Relaxed point defects in MgZn7O8 (P3m1)

Each is one defect in a periodic cell, named by the atoms that it adds and removes. Nearby atoms may have rearranged, and its site needn't be the most stable one. Unless it was free, the lattice is the bulk crystal's, which may come from another functional.

P in place of one O atom (Mg6O47PZn42, charge +1, atomic moments summing to 1.4 μB), loosely relaxed in r2SCAN:
96
Lattice="0 0 10.3986 9.7165 5.6098 0 0 11.2197 0" pbc="T T T"
Mg 3.24 5.613 0.024
Zn 4.857 8.392 0
Mg 6.468 11.222 0.028
Mg 9.712 16.822 0.033
O 1.659 2.787 1.9
O 0.005 5.687 1.88
O 8.106 8.419 1.927
O -0.001 0.019 1.996
O 3.222 5.604 1.988
O 6.465 5.62 1.974
O 1.618 8.439 1.97
O 4.867 8.408 1.978
O 3.252 11.229 1.975
O 6.496 11.21 1.994
O 4.86 14.015 1.975
O 8.102 14.042 1.974
Zn 0.039 3.789 2.252
Zn 3.25 3.731 2.593
Zn 6.473 3.748 2.572
Zn 4.847 6.545 2.607
Zn 1.618 6.576 2.592
Zn 8.079 6.551 2.602
Zn 6.483 9.334 2.608
Zn 0.001 9.361 2.608
Zn 3.25 9.354 2.57
Zn 1.634 12.154 2.589
Zn 4.873 12.152 2.605
Zn 8.104 12.178 2.586
O 3.255 9.358 4.549
O 6.472 14.945 4.549
O 3.306 3.732 4.582
O 4.827 6.524 4.579
O 8.04 6.458 4.578
O 1.677 6.642 4.573
O 6.432 9.328 4.589
P 9.707 9.346 4.579
O 0.002 9.381 4.583
O 1.648 12.103 4.581
O 4.89 12.133 4.581
O 8.073 12.205 4.577
Mg 3.225 5.605 5.183
Zn 6.415 5.57 5.205
Mg 9.7 5.626 5.191
Zn 4.824 8.379 5.196
Zn 1.634 8.5 5.204
Zn 3.297 11.186 5.197
Mg 6.495 11.194 5.188
Zn 4.915 13.984 5.204
Zn 8.096 14.088 5.195
Zn 1.917 2.633 5.326
Zn 0.031 5.948 5.277
Zn 7.896 8.253 5.324
O 3.227 5.6 7.144
O 6.47 11.211 7.149
O 1.643 2.783 7.239
O 6.451 5.589 7.183
O 9.703 5.611 7.154
O 1.607 8.428 7.177
O 4.837 8.402 7.173
O 3.238 11.214 7.171
O 9.713 11.253 7.209
O 4.857 14.012 7.175
O 8.094 14.026 7.169
O 8.028 8.371 7.286
Zn 3.276 3.76 7.825
Zn 4.843 6.54 7.808
Zn 8.075 6.482 7.841
Zn 1.658 6.571 7.814
Zn 3.235 9.344 7.809
Zn 9.683 9.337 7.759
Zn 6.419 9.364 7.83
Zn 1.607 12.097 7.823
Zn 4.856 12.146 7.808
Zn 8.047 12.17 7.814
Zn 6.473 14.947 7.813
Zn 9.704 14.965 7.813
O 0.002 3.746 9.757
O 3.257 3.764 9.784
O 4.842 6.529 9.78
O 8.109 6.521 9.806
O 1.653 6.553 9.774
O 3.242 9.348 9.778
O 6.452 9.375 9.799
O 1.601 12.124 9.784
O 4.866 12.14 9.779
O 8.057 12.159 9.775
O 6.471 14.954 9.781
O 9.712 14.976 9.784
Zn 1.647 2.788 10.304
Zn 8.068 8.408 10.317
Zn 9.715 11.266 10.295
Zn 6.469 5.609 10.396
Zn 1.611 8.424 10.392
Zn 3.242 11.22 10.394
Zn 4.853 14.003 10.396
Zn 8.1 14.03 10.394

P in place of one O atom (Mg6O47PZn42, charge +3), loosely relaxed in r2SCAN:
96
Lattice="0 0 10.3986 9.7165 5.6098 0 0 11.2197 0" pbc="T T T"
Mg 3.238 5.662 0.098
Zn 4.881 13.991 0.072
O 6.417 5.577 1.917
O 9.629 5.591 1.908
O 7.976 8.328 1.872
O 4.832 8.426 1.921
Zn 9.53 9.402 1.862
O 6.462 11.213 1.941
O 9.703 11.28 1.931
O 4.773 2.801 2.038
O 3.2 5.604 2.046
O 1.602 8.428 1.967
O 3.233 11.242 1.98
O 8.052 14.014 1.96
Zn 1.563 11.962 2.438
Zn 6.442 3.738 2.577
Zn 8.007 6.485 2.595
Zn 1.598 6.573 2.606
Zn 4.862 6.567 2.561
Zn 3.234 9.333 2.556
Zn 6.429 9.353 2.563
Zn 4.87 12.154 2.604
Zn 8.057 12.162 2.575
Zn 9.671 14.928 2.557
O 1.349 2.89 2.8
Zn 3.303 3.816 2.785
P 0.718 2.597 4.305
O 1.28 1.06 4.497
O 4.902 6.66 4.523
O 0.025 9.309 4.532
O 3.246 9.431 4.54
O 6.563 9.361 4.537
O 6.524 14.922 4.543
O 7.996 6.387 4.555
O 1.658 6.554 4.591
O 4.872 12.148 4.58
O 8.115 12.114 4.557
O 3.511 3.928 4.73
Zn 8.106 8.288 5.024
Zn 6.368 5.549 5.185
Mg 3.349 5.803 5.208
Zn 1.662 8.471 5.179
Zn 4.909 8.491 5.159
Zn 3.319 11.233 5.234
Mg 6.502 11.205 5.17
Zn 8.114 14.016 5.163
Mg 9.563 16.706 5.224
Zn 0.028 5.959 5.34
Zn 4.983 13.987 5.254
Zn 2.056 3.435 5.872
O 1.628 8.407 7.145
O 4.84 8.432 7.127
O 8.131 8.411 7.053
O 6.46 11.219 7.122
O 8.122 14.003 7.136
O 0.009 5.591 7.222
O 3.23 5.603 7.16
O 6.424 5.584 7.159
O 3.199 11.257 7.158
O 4.893 14.001 7.221
O 9.704 16.808 7.158
O 1.692 2.889 7.667
Zn 8.05 6.529 7.709
Zn 6.48 9.343 7.708
Zn 1.66 6.573 7.835
Zn 4.867 6.591 7.808
Zn 0.009 9.313 7.804
Zn 3.234 9.357 7.781
Zn 1.575 12.096 7.817
Zn 4.86 12.131 7.828
Zn 8.036 12.163 7.8
Zn 6.536 14.949 7.805
Zn 9.594 9.366 7.89
Zn 3.531 3.878 8.018
O 8.057 6.495 9.678
O 3.208 9.372 9.745
O 6.431 9.377 9.683
O 1.567 0.904 9.839
O 1.654 6.558 9.788
O 4.815 6.554 9.767
O 4.842 12.154 9.79
O 8.037 12.156 9.754
O 6.451 14.938 9.768
O 9.691 14.945 9.763
Zn 1.655 2.812 9.903
O 3.281 3.8 9.944
O 9.659 9.358 9.978
Zn 6.43 5.593 10.348
Mg 9.638 5.581 10.345
Zn 7.918 8.311 10.279
Zn 4.831 8.432 10.342
Zn 9.7 11.377 10.317
Zn 1.601 8.442 10.388
Zn 3.239 11.219 10.38
Mg 6.449 11.206 10.373
Zn 8.073 14.024 10.387

P in place of one O atom (Mg6O47PZn42, atomic moments summing to 0.7 μB), relaxed in r2SCAN:
96
Lattice="0 0 10.3986 9.7165 5.6098 0 0 11.2197 0" pbc="T T T"
Mg 3.238 5.615 0.035
Mg 9.706 5.606 0.037
Zn 1.609 8.424 0
Zn 4.86 8.397 0.006
Zn 3.24 11.226 0.014
Mg 6.467 11.22 0.033
Zn 4.849 14.009 0.01
Zn 8.1 14.026 0.008
O 8.043 8.389 1.832
O 9.715 11.295 1.828
O 1.635 2.796 1.873
O 3.216 5.603 1.996
O 6.457 5.611 1.974
O 9.712 5.632 2
O 1.612 8.436 1.975
O 4.851 8.408 1.982
O 3.244 11.233 1.992
O 6.496 11.212 1.997
O 4.852 14.017 1.985
O 8.098 14.035 1.986
Zn 9.684 9.381 2.321
Zn 1.625 0.969 2.598
Zn 3.214 3.721 2.598
Zn 6.469 3.744 2.585
Zn 4.841 6.542 2.609
Zn 1.588 6.556 2.59
Zn 8.072 6.576 2.594
Zn 6.494 9.323 2.601
Zn 3.239 9.355 2.588
Zn 4.874 12.152 2.61
Zn 8.127 12.156 2.595
Zn 9.712 14.974 2.61
P 0.007 3.746 4.562
O 3.327 3.728 4.581
O 8.027 6.444 4.568
O 4.819 6.519 4.581
O 1.688 6.666 4.567
O 6.405 9.325 4.58
O 3.248 9.374 4.563
O 1.655 12.138 4.59
O 4.906 12.128 4.584
O 8.105 12.191 4.586
O 6.481 14.932 4.559
O 9.715 15.009 4.585
Mg 3.211 5.595 5.175
Zn 6.41 5.561 5.197
Mg 9.706 5.652 5.178
Zn 4.813 8.375 5.195
Zn 1.625 8.51 5.208
Zn 3.293 11.212 5.201
Mg 6.515 11.187 5.176
Zn 4.912 13.979 5.208
Zn 8.108 14.07 5.193
Zn 0.072 5.9 5.305
Zn 7.915 8.267 5.268
Zn 1.868 2.703 5.36
O 3.231 5.603 7.141
O 9.709 5.609 7.143
O 6.471 11.217 7.139
O 6.447 5.589 7.177
O 1.613 8.442 7.184
O 4.833 8.4 7.174
O 3.247 11.214 7.178
O 4.866 14.011 7.183
O 8.094 14.036 7.17
O 1.676 2.769 7.302
O 8.021 8.375 7.255
O 9.714 11.29 7.254
Zn 9.696 9.346 7.686
Zn 3.287 3.765 7.837
Zn 4.843 6.54 7.808
Zn 8.079 6.493 7.807
Zn 1.665 6.58 7.818
Zn 3.241 9.352 7.817
Zn 6.423 9.366 7.813
Zn 1.61 12.095 7.83
Zn 4.861 12.148 7.812
Zn 8.045 12.178 7.816
Zn 6.475 14.951 7.816
Zn 9.704 14.97 7.813
O 9.709 9.353 9.698
O 3.261 3.771 9.798
O 4.839 6.532 9.783
O 8.106 6.502 9.772
O 1.662 6.56 9.776
O 3.239 9.353 9.787
O 6.434 9.385 9.776
O 1.599 12.114 9.794
O 4.865 12.143 9.787
O 8.043 12.166 9.775
O 6.47 14.953 9.786
O 9.708 14.977 9.787
Zn 1.624 2.798 10.29
Zn 8.065 8.407 10.261
Zn 9.712 11.249 10.259
Zn 6.47 5.614 10.397

P in place of one O atom (Mg6O47PZn42, charge +2, atomic moments summing to 0.7 μB), loosely relaxed in r2SCAN:
96
Lattice="0 0 10.3986 9.7165 5.6098 0 0 11.2197 0" pbc="T T T"
Mg 3.234 5.643 0.044
Mg 9.681 5.6 0.036
Zn 3.232 11.234 0.049
Zn 4.84 14.012 0.048
Zn 9.414 9.488 1.748
O 7.92 8.34 1.822
O 9.693 11.356 1.847
O 4.75 2.817 2.024
O 3.186 5.586 2.005
O 6.425 5.603 1.953
O 9.711 5.67 2.002
O 4.788 8.429 1.955
O 1.587 8.455 1.961
O 6.47 11.223 1.955
O 3.164 11.314 2.031
O 8.058 14.057 1.965
Zn 6.425 3.747 2.583
Zn 8.035 6.52 2.602
Zn 1.605 6.599 2.599
Zn 4.83 6.564 2.591
Zn 3.195 9.392 2.582
Zn 6.394 9.352 2.591
Zn 4.852 12.159 2.615
Zn 8.062 12.204 2.598
Zn 9.681 14.979 2.595
Zn 1.561 0.904 2.769
Zn 3.25 3.803 2.766
O 1.187 3.069 2.86
P 0.333 3.529 4.248
O 6.54 14.909 4.549
O 8.08 6.414 4.566
O 4.869 6.521 4.558
O 1.732 6.619 4.568
O 6.476 9.322 4.559
O 0.038 9.37 4.562
O 3.281 9.362 4.55
O 4.931 12.112 4.58
O 8.165 12.114 4.573
O 3.398 3.724 4.721
O 1.678 12.137 4.737
Zn 8.038 8.286 5.068
Zn 6.444 5.546 5.187
Mg 3.284 5.622 5.224
Zn 0.13 5.749 5.185
Zn 4.862 8.376 5.179
Zn 1.658 8.48 5.191
Mg 0.004 11.199 5.228
Zn 3.348 11.173 5.238
Mg 6.54 11.178 5.17
Zn 5.011 13.946 5.245
Zn 8.166 14.017 5.174
Zn 2.03 2.654 5.589
O 8.118 8.409 7.091
O 6.485 11.214 7.125
O 8.116 14.023 7.146
O 0.027 5.612 7.157
O 3.257 5.619 7.176
O 6.46 5.584 7.165
O 1.622 8.439 7.166
O 4.853 8.402 7.154
O -0.001 11.201 7.177
O 3.274 11.214 7.207
O 4.89 13.988 7.215
O 1.667 2.786 7.499
Zn 8.083 6.518 7.737
Zn 6.468 9.348 7.722
Zn 8.08 12.163 7.738
Zn 1.662 6.582 7.771
Zn 4.881 6.557 7.816
Zn 3.252 9.333 7.809
Zn 9.662 9.38 7.769
Zn 6.516 14.944 7.809
Zn 9.712 14.941 7.819
Zn 3.4 3.819 7.865
Zn 1.625 11.996 7.852
Zn 4.894 12.126 7.852
O 8.089 6.474 9.713
O 1.668 6.579 9.741
O 6.409 9.39 9.7
O 8.026 12.175 9.712
O 6.436 3.725 9.779
O 3.242 3.786 9.846
O 4.834 6.552 9.787
O 3.212 9.387 9.78
O 1.578 12.127 9.84
O 4.839 12.158 9.821
O 9.686 14.974 9.79
Zn 1.619 2.803 9.859
O 9.647 9.373 9.92
Zn 7.904 8.309 10.221
Zn 9.705 11.411 10.233
Zn 6.446 5.594 10.377
Zn 1.598 8.449 10.387
Zn 4.821 8.426 10.377
Mg 6.456 11.223 10.381
Zn 8.067 14.03 10.385

Cu in place of one Mg atom (CuMg5O48Zn42, charge -1), loosely relaxed in r2SCAN:
96
Lattice="0 0 10.3986 9.7165 5.6098 0 0 11.2197 0" pbc="T T T"
Cu 0.255 11.361 0.243
O 1.617 2.811 1.973
O 4.847 2.799 1.976
O 3.228 5.602 1.963
O 6.44 5.601 1.97
O 1.622 8.392 1.976
O 4.855 8.41 1.976
O 8.08 8.429 1.977
O 3.243 11.214 1.974
O 6.466 11.215 1.962
O 9.71 11.219 1.976
O 8.071 13.996 1.97
O 9.657 5.575 2.173
Zn 1.608 0.928 2.563
Zn 3.235 3.736 2.6
Zn 6.472 3.737 2.59
Zn 1.615 6.533 2.605
Zn 4.839 6.542 2.602
Zn 8.04 6.56 2.586
Zn 3.23 9.342 2.587
Zn 9.706 9.346 2.588
Zn 6.465 9.353 2.605
Zn 8.085 12.14 2.602
Zn 4.853 12.154 2.601
Zn 9.701 14.902 2.587
O 1.62 0.934 4.56
O 6.465 3.732 4.574
O 3.236 3.756 4.579
O 1.632 6.531 4.583
O 4.836 6.529 4.581
O 8.075 6.554 4.575
O 3.244 9.338 4.569
O 6.472 9.367 4.583
O 9.709 9.36 4.569
O 4.871 12.143 4.579
O 8.072 12.143 4.581
O 9.713 14.935 4.575
Mg 9.702 5.601 5.103
Zn 1.617 2.801 5.175
Zn 4.838 2.793 5.191
Mg 3.234 5.606 5.211
Zn 6.473 5.612 5.196
Zn 1.612 8.409 5.195
Zn 4.871 8.398 5.19
Zn 8.089 8.411 5.195
Zn 3.234 11.219 5.175
Mg 6.472 11.217 5.211
Zn 9.709 11.239 5.191
Zn 8.097 14.02 5.195
O 0 0.001 7.065
O 1.618 2.823 7.147
O 3.253 11.21 7.148
O 4.853 2.802 7.173
O 0.001 5.619 7.171
O 3.24 5.614 7.173
O 6.486 5.608 7.171
O 1.616 8.425 7.17
O 4.866 8.411 7.171
O 8.104 8.408 7.171
O 6.482 11.218 7.173
O 8.099 14.032 7.17
Zn 1.599 0.924 7.727
Zn 0 3.743 7.794
Zn 3.232 3.736 7.808
Zn 6.478 3.74 7.8
Zn 4.875 6.542 7.81
Zn 8.142 6.518 7.829
Zn 1.616 6.562 7.809
Zn 3.241 9.347 7.794
Zn 6.49 9.338 7.809
Zn 4.851 12.151 7.809
Zn 8.103 12.17 7.81
Zn 9.714 15.012 7.826
O 1.719 0.994 9.655
O 6.459 3.728 9.775
O 0.001 3.763 9.771
O 3.236 3.763 9.781
O 1.639 6.545 9.783
O 4.854 6.532 9.782
O 8.104 6.548 9.77
O 3.258 9.339 9.771
O 0.005 9.354 9.767
O 6.488 9.366 9.783
O 4.875 12.14 9.782
O 8.083 12.156 9.782
Zn 1.609 2.795 10.38
Zn 4.838 2.793 10.386
Zn 0.002 5.637 10.385
Mg 3.243 5.616 10.396
Zn 6.523 5.613 10.377
Zn 1.598 8.447 10.382
Zn 4.883 8.403 10.384
Zn 8.115 8.381 10.382
Zn 3.223 11.216 10.381
Mg 6.484 11.22 10.396
Zn 8.124 14.061 10.377

Cu in place of one Mg atom (CuMg5O48Zn42, charge +1, atomic moments summing to 1.9 μB), relaxed in r2SCAN:
96
Lattice="0 0 10.3986 9.7165 5.6098 0 0 11.2197 0" pbc="T T T"
Zn 1.628 8.418 0
Cu 0.039 11.238 0.023
O 9.683 16.804 1.939
O 1.61 2.792 1.967
O 4.849 2.799 1.971
O 3.23 5.608 1.957
O 6.466 5.603 1.969
O 1.612 8.42 1.97
O 4.858 8.413 1.971
O 8.099 8.401 1.969
O 3.223 11.217 1.967
O 6.471 11.211 1.957
O 9.714 11.219 1.971
O 8.083 14.014 1.97
Zn 1.617 0.933 2.592
Zn 3.234 3.739 2.601
Zn 6.464 3.732 2.605
Zn 1.617 6.542 2.605
Zn 4.844 6.543 2.604
Zn 8.057 6.544 2.608
Zn 3.241 9.344 2.602
Zn 6.476 9.346 2.605
Zn 9.713 9.354 2.602
Zn 4.856 12.15 2.601
Zn 8.087 12.14 2.606
Zn 9.696 14.917 2.608
O 1.597 0.922 4.558
O 6.476 3.739 4.583
O 3.233 3.75 4.577
O 1.633 6.546 4.581
O 4.851 6.533 4.58
O 8.109 6.536 4.572
O 3.242 9.347 4.579
O 6.485 9.36 4.581
O 9.716 9.354 4.578
O 4.864 12.143 4.577
O 8.083 12.153 4.582
O 9.714 14.973 4.572
Zn 1.623 2.801 5.185
Zn 4.842 2.795 5.185
Zn 0 5.63 5.185
Mg 3.239 5.609 5.198
Zn 6.476 5.614 5.196
Zn 1.615 8.413 5.193
Zn 4.876 8.404 5.185
Zn 8.094 8.411 5.193
Zn 3.236 11.225 5.186
Mg 6.476 11.219 5.198
Zn 8.101 14.02 5.197
Mg 9.712 16.825 5.193
O 1.623 2.807 7.169
O 4.858 2.805 7.172
O 0.005 5.617 7.172
O 3.244 5.616 7.168
O 6.496 5.618 7.189
O 1.614 8.427 7.186
O 4.866 8.416 7.172
O 8.104 8.404 7.185
O 0.005 11.22 7.158
O 3.24 11.224 7.171
O 6.483 11.222 7.168
O 8.111 14.036 7.19
Zn 1.625 0.941 7.769
Zn 3.243 3.745 7.799
Zn 6.473 3.738 7.79
Zn 0.005 3.751 7.784
Zn 1.624 6.548 7.795
Zn 4.865 6.548 7.797
Zn 8.117 6.541 7.797
Zn 0.006 9.365 7.797
Zn 3.251 9.35 7.785
Zn 6.483 9.352 7.795
Zn 4.864 12.157 7.799
Zn 8.102 12.158 7.797
O 1.617 0.938 9.753
O 0.002 3.742 9.77
O 6.477 3.742 9.773
O 3.235 3.756 9.778
O 4.865 6.543 9.778
O 8.155 6.508 9.807
O 1.628 6.563 9.777
O 6.496 9.348 9.777
O 3.241 9.353 9.771
O 4.867 12.145 9.778
O 8.095 12.161 9.778
O 9.708 15.024 9.809
Zn 1.625 2.819 10.391
Zn 4.843 2.798 10.388
Zn 0.005 5.628 10.389
Mg 3.242 5.618 10.39
Zn 6.472 5.606 10.394
Zn 4.876 8.413 10.389
Zn 8.103 8.422 10.397
Zn 3.25 11.221 10.391
Mg 6.484 11.218 10.391
Zn 8.085 14.02 10.396

Cu in place of one Mg atom (CuMg5O48Zn42, charge +3, atomic moments summing to 1.9 μB), relaxed in r2SCAN:
96
Lattice="0 0 10.3986 9.7165 5.6098 0 0 11.2197 0" pbc="T T T"
Cu 9.688 5.598 0.005
O 0.014 0.011 1.917
O 1.617 2.803 1.969
O 4.86 2.806 1.973
O 0.002 5.614 1.972
O 3.244 5.609 1.962
O 6.492 5.611 1.968
O 1.624 8.422 1.967
O 4.864 8.414 1.972
O 8.104 8.417 1.967
O 3.238 11.218 1.969
O 6.481 11.226 1.962
O 8.107 14.038 1.968
Zn 3.245 3.745 2.605
Zn 6.476 3.739 2.601
Zn 0.004 3.751 2.603
Zn 1.627 6.542 2.603
Zn 4.859 6.545 2.602
Zn 8.085 6.565 2.604
Zn 0.012 9.333 2.605
Zn 3.251 9.347 2.604
Zn 6.479 9.359 2.602
Zn 1.651 12.171 2.606
Zn 4.867 12.157 2.605
Zn 8.099 12.157 2.602
O 1.606 0.928 4.566
O 0.001 3.742 4.58
O 3.23 3.746 4.58
O 6.475 3.738 4.578
O 1.628 6.547 4.578
O 4.856 6.535 4.578
O 8.112 6.535 4.564
O 3.242 9.349 4.58
O 6.484 9.357 4.578
O 4.859 12.144 4.58
O 8.088 12.159 4.578
O 9.715 14.978 4.565
Mg 0.001 0.001 5.199
Zn 1.623 2.802 5.192
Zn 4.839 2.794 5.183
Zn 0 5.629 5.183
Mg 3.238 5.61 5.198
Zn 6.478 5.615 5.19
Zn 1.613 8.411 5.189
Zn 4.875 8.405 5.183
Zn 8.09 8.411 5.189
Zn 3.237 11.224 5.192
Mg 6.477 11.22 5.198
Zn 8.101 14.023 5.19
O 1.616 2.787 7.188
O 4.857 2.804 7.171
O 0.001 5.612 7.171
O 3.24 5.607 7.175
O 6.489 5.613 7.182
O 9.711 5.608 7.169
O 1.614 8.421 7.181
O 4.862 8.413 7.171
O 8.099 8.407 7.181
O 3.223 11.224 7.187
O 6.478 11.222 7.175
O 8.106 14.033 7.182
Zn 0.001 3.749 7.787
Zn 3.24 3.738 7.797
Zn 6.47 3.735 7.787
Zn 1.622 6.544 7.798
Zn 4.859 6.545 7.796
Zn 8.102 6.546 7.786
Zn 3.248 9.345 7.786
Zn 0.005 9.354 7.785
Zn 6.478 9.352 7.798
Zn 1.606 12.145 7.795
Zn 4.858 12.155 7.797
Zn 8.099 12.155 7.797
O 3.221 3.728 9.776
O 1.626 6.549 9.776
O 4.866 6.535 9.775
O 8.128 6.538 9.788
O 3.241 9.346 9.769
O 0.015 9.389 9.786
O 6.484 9.354 9.776
O 9.716 9.35 9.771
O 1.545 12.105 9.814
O 4.842 12.145 9.776
O 8.095 12.168 9.775
O 6.481 14.96 9.771
Zn 1.612 2.812 10.396
Zn 4.842 2.795 10.39
Zn 0 5.627 10.388
Mg 3.241 5.602 10.389
Zn 6.466 5.603 10.395
Zn 1.635 8.401 10.394
Zn 4.873 8.405 10.388
Zn 8.092 8.435 10.394
Zn 3.246 11.206 10.397
Mg 6.475 11.226 10.389
Zn 8.09 14.02 10.395

Cu in place of one Mg atom (CuMg5O48Zn42, charge -3), relaxed in r2SCAN:
96
Lattice="0 0 10.3986 9.7165 5.6098 0 0 11.2197 0" pbc="T T T"
Cu 0.097 11.176 0.101
O 1.625 2.818 1.968
O 4.853 2.803 1.97
O 0 5.617 1.97
O 3.237 5.611 1.957
O 6.459 5.61 1.97
O 1.622 8.405 1.972
O 4.861 8.414 1.972
O 8.088 8.431 1.972
O 3.249 11.223 1.971
O 6.476 11.221 1.957
O 8.088 14.014 1.969
O 9.701 5.617 2.151
Zn 1.621 0.941 2.572
Zn 3.24 3.743 2.597
Zn 6.476 3.742 2.583
Zn 1.619 6.543 2.599
Zn 4.852 6.547 2.599
Zn 8.073 6.559 2.582
Zn 3.236 9.352 2.583
Zn 6.473 9.355 2.6
Zn 9.715 9.351 2.583
Zn 4.86 12.157 2.598
Zn 8.095 12.152 2.597
Zn 9.711 14.952 2.575
O 1.626 0.941 4.572
O 6.462 3.734 4.566
O 3.235 3.763 4.577
O 1.635 6.533 4.578
O 4.838 6.532 4.578
O 8.081 6.551 4.578
O 3.246 9.342 4.565
O 6.475 9.371 4.58
O 9.711 9.362 4.566
O 4.874 12.143 4.578
O 8.073 12.144 4.576
O 9.712 14.947 4.574
Mg 9.713 5.611 5.106
Zn 1.618 2.806 5.182
Zn 4.837 2.795 5.189
Mg 3.237 5.611 5.205
Zn 6.476 5.611 5.191
Zn 1.614 8.413 5.185
Zn 4.873 8.403 5.189
Zn 8.092 8.413 5.19
Zn 3.236 11.221 5.183
Mg 6.475 11.22 5.205
Zn 9.712 11.24 5.189
Zn 8.094 14.023 5.184
O 0.002 0.001 7.066
O 1.618 2.819 7.155
O 4.852 2.801 7.17
O 0.001 5.62 7.17
O 3.242 5.614 7.162
O 6.484 5.606 7.165
O 1.628 8.417 7.158
O 4.87 8.41 7.17
O 8.105 8.414 7.165
O 3.247 11.212 7.156
O 6.479 11.218 7.162
O 8.089 14.024 7.156
Zn 1.597 0.925 7.764
Zn 0.001 3.743 7.795
Zn 3.232 3.736 7.805
Zn 6.477 3.74 7.796
Zn 4.874 6.541 7.808
Zn 8.135 6.525 7.808
Zn 1.618 6.559 7.807
Zn 3.243 9.349 7.793
Zn 6.49 9.34 7.807
Zn 4.849 12.151 7.808
Zn 8.099 12.166 7.806
Zn 9.714 14.991 7.774
O 1.696 0.989 9.696
O 8.063 6.563 9.744
O 9.706 14.871 9.706
O 3.237 3.769 9.778
O 1.642 6.538 9.781
O 4.847 6.529 9.781
O 3.256 9.337 9.77
O 6.484 9.368 9.781
O 9.715 9.37 9.771
O 4.874 12.136 9.781
O 8.072 12.141 9.778
O 6.458 14.947 9.771
Zn 1.608 2.788 10.379
Zn 4.833 2.79 10.381
Zn 0 5.636 10.381
Mg 3.243 5.614 10.395
Zn 6.515 5.609 10.381
Zn 1.601 8.443 10.383
Zn 4.881 8.401 10.383
Zn 8.114 8.382 10.382
Zn 3.203 11.218 10.381
Mg 6.476 11.215 10.395
Zn 8.105 14.041 10.38

Cu in place of one Mg atom (CuMg5O48Zn42, atomic moments summing to 1 μB), relaxed in r2SCAN:
96
Lattice="0 0 10.3986 9.7165 5.6098 0 0 11.2197 0" pbc="T T T"
Cu 0.002 0.007 0.027
Mg 3.259 5.602 -0.001
Zn 6.515 5.626 -0.001
Zn 1.665 8.4 0.003
Zn 8.108 8.463 0.007
Mg 6.481 11.239 -0.001
O 1.605 2.784 1.967
O 4.851 2.8 1.973
O 3.232 5.596 1.965
O 6.453 5.604 1.977
O 9.638 5.569 1.989
O 1.623 8.404 1.984
O 4.858 8.412 1.978
O 8.089 8.426 1.986
O 3.21 11.219 1.967
O 6.461 11.221 1.965
O 9.714 11.222 1.977
O 8.079 14.007 1.977
Zn 1.569 0.909 2.572
Zn -0.001 3.743 2.6
Zn 3.225 3.724 2.599
Zn 6.469 3.735 2.604
Zn 1.621 6.534 2.61
Zn 4.84 6.543 2.608
Zn 8.049 6.558 2.605
Zn 3.239 9.349 2.599
Zn 6.467 9.357 2.611
Zn 8.085 12.141 2.606
Zn 4.836 12.15 2.599
Zn 9.703 14.916 2.6
O 1.595 0.922 4.557
O 3.234 3.749 4.578
O 6.476 3.74 4.586
O 0.002 3.75 4.578
O 1.637 6.538 4.586
O 4.848 6.531 4.586
O 8.098 6.544 4.58
O 3.249 9.346 4.577
O -0.001 9.352 4.576
O 6.481 9.368 4.587
O 4.864 12.146 4.578
O 8.08 12.152 4.585
Zn 1.621 2.795 5.181
Zn 4.844 2.796 5.188
Mg 3.24 5.604 5.206
Zn 6.478 5.617 5.209
Mg 9.703 5.602 5.178
Zn 1.618 8.414 5.19
Zn 4.877 8.402 5.192
Zn 8.095 8.415 5.193
Zn 3.23 11.226 5.181
Mg 6.473 11.224 5.206
Zn 9.715 11.242 5.192
Zn 8.104 14.021 5.205
O 9.713 5.607 7.137
O 1.628 2.812 7.163
O 4.866 2.809 7.174
O 0.009 5.623 7.176
O 3.255 5.611 7.172
O 6.504 5.624 7.196
O 1.634 8.421 7.173
O 4.874 8.415 7.176
O 8.11 8.423 7.177
O 3.25 11.223 7.162
O 6.487 11.232 7.171
O 8.12 14.038 7.191
Zn 1.614 0.931 7.752
Zn 3.245 3.74 7.807
Zn 6.487 3.745 7.794
Zn 0.013 3.752 7.794
Zn 4.874 6.549 7.811
Zn 1.633 6.551 7.799
Zn 8.13 6.558 7.82
Zn 0.027 9.368 7.818
Zn 3.255 9.354 7.792
Zn 6.489 9.358 7.799
Zn 4.862 12.16 7.807
Zn 8.109 12.166 7.811
O 1.607 0.929 9.714
O 3.244 3.743 9.784
O 0.017 3.762 9.773
O 6.501 3.753 9.776
O 1.656 6.533 9.777
O 4.872 6.538 9.788
O 8.133 6.6 9.807
O 0.063 9.344 9.8
O 3.267 9.354 9.772
O 6.486 9.385 9.777
O 4.863 12.155 9.784
O 8.097 12.167 9.788
Zn 1.62 2.788 10.379
Zn 0.016 5.638 10.391
Zn 4.89 8.414 10.391
Zn 3.223 11.228 10.379
Zn 4.87 14.03 10.386
Zn 8.132 14.047 10.397
